Relaxed structures from a DFT study of CH3N(CH3)CHCH2 adsorbed on Al/Ni-terminated NiAl(110)

They can include metastable forms and reference structures, such as a clean host or a free molecule. Learned potentials proposed many of the starting structures, and made any amorphous part.

A slab (Al32C4H9NNi32), relaxed in rev-vdW-DF2 with the first 32 atoms held:
78
Lattice="9.9787 0 0 -3.3262 9.408 0 0 0 25" pbc="T T F"
Ni 0 0 6
Al 2.495 0 6
Ni 4.989 0 6
Al 7.484 0 6
Al -0.832 2.352 6
Ni 1.663 2.352 6
Al 4.158 2.352 6
Ni 6.652 2.352 6
Ni -1.663 4.704 6
Al 0.832 4.704 6
Ni 3.326 4.704 6
Al 5.821 4.704 6
Al -2.495 7.056 6
Ni 0 7.056 6
Al 2.495 7.056 6
Ni 4.989 7.056 6
Al 0.832 1.176 8.037
Ni 3.326 1.176 8.037
Al 5.821 1.176 8.037
Ni 8.316 1.176 8.037
Ni 0 3.528 8.037
Al 2.495 3.528 8.037
Ni 4.989 3.528 8.037
Al 7.484 3.528 8.037
Al -0.832 5.88 8.037
Ni 1.663 5.88 8.037
Al 4.158 5.88 8.037
Ni 6.653 5.88 8.037
Ni -1.663 8.232 8.037
Al 0.832 8.232 8.037
Ni 3.326 8.232 8.037
Al 5.821 8.232 8.037
Ni 4.98 0.003 10.048
Al -0.824 2.345 10.049
Ni 6.664 2.349 10.023
Ni 1.677 2.356 10.016
Al 4.173 2.37 10.028
Al 0.821 4.705 10.039
Ni 3.32 4.707 10.024
Al 5.812 4.692 10.04
Ni 8.298 4.69 10.011
Ni 4.989 7.039 10.011
Al 4.163 9.407 10.041
Al -2.479 7.066 10.106
Ni 0.002 7.102 10.125
Al 2.494 7.061 10.053
Ni -3.305 9.388 10.067
Al -0.842 9.39 10.122
Ni 3.382 1.259 11.933
Ni 1.658 5.866 11.946
Ni 8.328 1.17 11.968
Ni 0.003 3.521 11.981
Ni 4.991 3.53 11.983
Ni 6.6 5.814 11.959
Ni 3.338 8.237 11.97
Al 0.844 1.202 12.099
Al 5.854 1.19 12.135
Al -0.851 5.828 12.068
Al 5.778 8.204 12.09
Al 2.494 3.541 12.165
Al 7.488 3.514 12.173
Al 4.139 5.877 12.166
Ni -1.683 8.219 12.272
Al 0.892 8.256 12.281
C -0.979 7.791 14.189
C -2.067 8.695 14.256
N 0.424 8.194 14.37
H 3.465 0.891 14.464
H -1.154 6.758 14.505
H 1.421 0.319 14.57
H 1.076 6.188 14.576
H 6.955 8.284 14.589
C 3.921 0.084 15.057
H 4.997 0.294 15.127
C 1.175 7.148 15.104
H 2.238 7.423 15.115
H 3.476 0.045 16.066
H 0.789 7.058 16.135

A slab (Al32C4H9NNi32), relaxed in rev-vdW-DF2 with the first 32 atoms held:
78
Lattice="9.9787 0 0 -3.3262 9.408 0 0 0 25" pbc="T T F"
Ni 0 0 6
Al 2.495 0 6
Ni 4.989 0 6
Al 7.484 0 6
Al -0.832 2.352 6
Ni 1.663 2.352 6
Al 4.158 2.352 6
Ni 6.652 2.352 6
Ni -1.663 4.704 6
Al 0.832 4.704 6
Ni 3.326 4.704 6
Al 5.821 4.704 6
Al -2.495 7.056 6
Ni 0 7.056 6
Al 2.495 7.056 6
Ni 4.989 7.056 6
Al 0.832 1.176 8.037
Ni 3.326 1.176 8.037
Al 5.821 1.176 8.037
Ni 8.316 1.176 8.037
Ni 0 3.528 8.037
Al 2.495 3.528 8.037
Ni 4.989 3.528 8.037
Al 7.484 3.528 8.037
Al -0.832 5.88 8.037
Ni 1.663 5.88 8.037
Al 4.158 5.88 8.037
Ni 6.653 5.88 8.037
Ni -1.663 8.232 8.037
Al 0.832 8.232 8.037
Ni 3.326 8.232 8.037
Al 5.821 8.232 8.037
Ni 4.986 0.011 10.019
Ni 6.659 2.343 10.032
Ni 1.676 2.354 10.019
Ni 3.32 4.707 10.032
Ni 8.303 4.703 10.017
Ni 4.992 7.043 10.019
Al -0.83 2.353 10.053
Al 4.165 2.361 10.051
Al 0.831 4.704 10.051
Al 5.814 4.694 10.052
Al -2.481 7.081 10.117
Ni -0.009 7.068 10.051
Al 2.496 7.057 10.054
Ni -3.32 9.404 10.052
Al -0.849 9.387 10.115
Al 4.158 9.404 10.054
Ni 3.359 1.222 11.974
Ni 8.33 1.166 11.983
Ni 0.002 3.531 11.986
Ni 4.988 3.525 11.996
Ni 6.619 5.832 11.977
Ni 1.652 5.886 11.986
Ni 3.327 8.229 11.986
Al 0.84 1.212 12.101
Al -0.837 5.847 12.08
Al 5.791 8.21 12.101
Al 0.868 8.253 12.099
Al 5.836 1.175 12.17
Al 2.492 3.54 12.17
Al 7.486 3.511 12.152
Al 4.145 5.877 12.168
Ni -1.635 8.236 12.273
C -1.68 8.532 14.427
H -2.628 9.066 14.543
H 7.274 6.671 14.749
H -0.809 9.133 14.699
H 1.242 6.62 14.779
C -1.746 7.19 14.843
H -0.326 4.407 15.004
H 7.954 4.749 15.429
N -0.776 6.437 15.38
C -0.984 5.019 15.646
C 0.575 6.923 15.608
H 0.584 8.016 15.688
H 0.956 6.49 16.545
H -0.758 4.803 16.702

A slab (Al32C4H9NNi32), relaxed in rev-vdW-DF2 with the first 32 atoms held:
78
Lattice="9.9787 0 0 -3.3262 9.408 0 0 0 25" pbc="T T F"
Ni 0 0 6
Al 2.495 0 6
Ni 4.989 0 6
Al 7.484 0 6
Al -0.832 2.352 6
Ni 1.663 2.352 6
Al 4.158 2.352 6
Ni 6.652 2.352 6
Ni -1.663 4.704 6
Al 0.832 4.704 6
Ni 3.326 4.704 6
Al 5.821 4.704 6
Al -2.495 7.056 6
Ni 0 7.056 6
Al 2.495 7.056 6
Ni 4.989 7.056 6
Al 0.832 1.176 8.037
Ni 3.326 1.176 8.037
Al 5.821 1.176 8.037
Ni 8.316 1.176 8.037
Ni 0 3.528 8.037
Al 2.495 3.528 8.037
Ni 4.989 3.528 8.037
Al 7.484 3.528 8.037
Al -0.832 5.88 8.037
Ni 1.663 5.88 8.037
Al 4.158 5.88 8.037
Ni 6.653 5.88 8.037
Ni -1.663 8.232 8.037
Al 0.832 8.232 8.037
Ni 3.326 8.232 8.037
Al 5.821 8.232 8.037
Ni 1.664 2.352 10.027
Ni 6.654 2.355 10.023
Ni -1.659 4.702 10.022
Ni 3.328 4.705 10.03
Ni 0 7.054 10.025
Al 2.493 7.051 10.049
Ni 1.661 9.405 10.026
Ni 6.643 9.395 10.043
Al 2.492 0 10.057
Al 7.486 0.003 10.058
Al -0.83 2.353 10.053
Al 4.157 2.35 10.056
Al 0.832 4.703 10.06
Al 5.821 4.705 10.054
Al -2.494 7.059 10.05
Ni 4.998 7.068 10.061
Ni 3.321 1.177 11.982
Ni 8.314 1.184 11.975
Ni -0.004 3.529 11.984
Ni 4.985 3.532 11.974
Ni 1.663 5.885 11.983
Ni 6.659 5.895 11.959
Ni -1.678 8.223 11.974
Ni 3.311 8.234 11.956
Al 0.828 1.178 12.132
Al 5.817 1.182 12.137
Al 2.492 3.53 12.156
Al 7.479 3.534 12.15
Al -0.833 5.881 12.154
Al 4.151 5.882 12.171
Al 0.822 8.233 12.152
Al 5.807 8.246 12.342
H 3.633 8.625 14.699
H 6.445 6.145 14.8
N 5.678 8.096 14.762
H -2.19 8.009 14.88
H 0.436 0.232 15.039
H 8.082 0.56 14.981
C 5.518 6.704 14.961
C 4.369 6.057 15.221
C 4.55 8.918 15.228
H 4.382 4.97 15.287
C -3.02 8.585 15.315
H 3.416 6.558 15.381
H 4.412 8.799 16.318
H 6.966 8.488 16.415

A slab (Al32C4H9NNi32), relaxed in rev-vdW-DF2 with the first 32 atoms held:
78
Lattice="9.9787 0 0 -3.3262 9.408 0 0 0 25" pbc="T T F"
Ni 0 0 6
Al 2.495 0 6
Ni 4.989 0 6
Al 7.484 0 6
Al -0.832 2.352 6
Ni 1.663 2.352 6
Al 4.158 2.352 6
Ni 6.652 2.352 6
Ni -1.663 4.704 6
Al 0.832 4.704 6
Ni 3.326 4.704 6
Al 5.821 4.704 6
Al -2.495 7.056 6
Ni 0 7.056 6
Al 2.495 7.056 6
Ni 4.989 7.056 6
Al 0.832 1.176 8.037
Ni 3.326 1.176 8.037
Al 5.821 1.176 8.037
Ni 8.316 1.176 8.037
Ni 0 3.528 8.037
Al 2.495 3.528 8.037
Ni 4.989 3.528 8.037
Al 7.484 3.528 8.037
Al -0.832 5.88 8.037
Ni 1.663 5.88 8.037
Al 4.158 5.88 8.037
Ni 6.653 5.88 8.037
Ni -1.663 8.232 8.037
Al 0.832 8.232 8.037
Ni 3.326 8.232 8.037
Al 5.821 8.232 8.037
Ni 0.001 0.003 10.015
Ni 1.666 2.343 10.016
Al -0.82 2.362 10.032
Al 4.164 2.352 10.048
Ni -1.662 4.72 10.01
Al 0.826 4.683 10.024
Ni 3.323 4.704 10.013
Al 5.83 4.713 10.029
Ni 4.97 7.067 10.043
Al 7.481 7.059 10.038
Al -0.833 9.396 10.042
Ni 6.659 2.336 10.074
Ni 0.019 7.054 10.054
Al 2.495 7.061 10.077
Al 4.142 9.402 10.124
Ni 1.666 9.396 10.162
Ni 3.315 1.159 11.934
Ni 5.003 3.583 11.942
Ni 1.635 5.78 11.927
Ni 8.413 1.267 11.958
Ni 0.016 3.528 11.975
Ni 6.655 5.892 11.967
Ni -1.672 8.215 11.964
Al 2.516 3.493 12.15
Al 7.505 3.581 12.128
Al 4.168 5.845 12.13
Al -0.843 5.867 12.132
Ni 3.358 8.099 12.122
Al 5.846 8.239 12.119
Al 0.86 1.169 12.164
Al 5.806 1.277 12.226
Al 0.803 8.195 12.284
C 2.786 8.578 14.028
C 6.397 0.641 14.082
H 7.485 0.793 14.198
H 1.815 6.162 14.32
N 1.332 8.226 14.28
H 3.84 0.755 14.629
H 3.405 7.962 14.701
H 5.9 1.211 14.885
C 1.26 6.899 14.925
H 0.212 6.574 14.994
C 0.565 9.181 15.117
H -0.461 8.797 15.206
H 1.7 6.953 15.936
H 1.019 9.273 16.118

A slab (Al32C4H9NNi32), relaxed in rev-vdW-DF2 with the first 32 atoms held:
78
Lattice="9.9787 0 0 -3.3262 9.408 0 0 0 25" pbc="T T F"
Ni 0 0 6
Al 2.495 0 6
Ni 4.989 0 6
Al 7.484 0 6
Al -0.832 2.352 6
Ni 1.663 2.352 6
Al 4.158 2.352 6
Ni 6.652 2.352 6
Ni -1.663 4.704 6
Al 0.832 4.704 6
Ni 3.326 4.704 6
Al 5.821 4.704 6
Al -2.495 7.056 6
Ni 0 7.056 6
Al 2.495 7.056 6
Ni 4.989 7.056 6
Al 0.832 1.176 8.037
Ni 3.326 1.176 8.037
Al 5.821 1.176 8.037
Ni 8.316 1.176 8.037
Ni 0 3.528 8.037
Al 2.495 3.528 8.037
Ni 4.989 3.528 8.037
Al 7.484 3.528 8.037
Al -0.832 5.88 8.037
Ni 1.663 5.88 8.037
Al 4.158 5.88 8.037
Ni 6.653 5.88 8.037
Ni -1.663 8.232 8.037
Al 0.832 8.232 8.037
Ni 3.326 8.232 8.037
Al 5.821 8.232 8.037
Al 2.49 0.001 10.041
Ni 1.665 2.369 10.011
Ni -1.645 4.717 10.012
Al 0.841 4.715 10.04
Ni 3.333 4.7 10.024
Al 5.832 4.702 10.039
Al 2.48 7.037 10.027
Ni -0.011 7.059 10.023
Ni 4.976 7.051 10.016
Al 7.477 7.062 10.049
Ni 1.673 9.405 10.048
Al 7.495 0.017 10.122
Ni 9.958 0.019 10.067
Al 4.159 2.346 10.053
Ni 6.651 2.305 10.125
Al 9.132 2.342 10.107
Ni 4.996 3.541 11.946
Ni 3.27 8.148 11.932
Ni 3.316 1.171 11.97
Ni 0.053 3.592 11.96
Ni 1.662 5.877 11.983
Ni 6.651 5.886 11.981
Ni -1.675 8.237 11.968
Al 0.876 1.203 12.09
Al 7.505 3.578 12.069
Al 0.799 8.217 12.134
Al 5.81 8.204 12.099
Al 2.514 3.53 12.166
Al -0.835 5.893 12.173
Al 4.159 5.866 12.165
Al 5.762 1.152 12.281
Ni 8.336 1.184 12.272
C 7.635 1.602 14.191
C 8.714 0.687 14.253
N 6.228 1.21 14.371
H 7.819 2.631 14.512
H 3.17 8.511 14.463
H -0.305 1.086 14.59
H 5.592 3.221 14.579
H 5.215 9.063 14.562
H 4.419 1.995 15.113
C 5.484 2.261 15.105
H 1.642 9.12 15.126
C 2.72 9.321 15.056
H 5.868 2.346 16.136
H 3.164 9.355 16.066
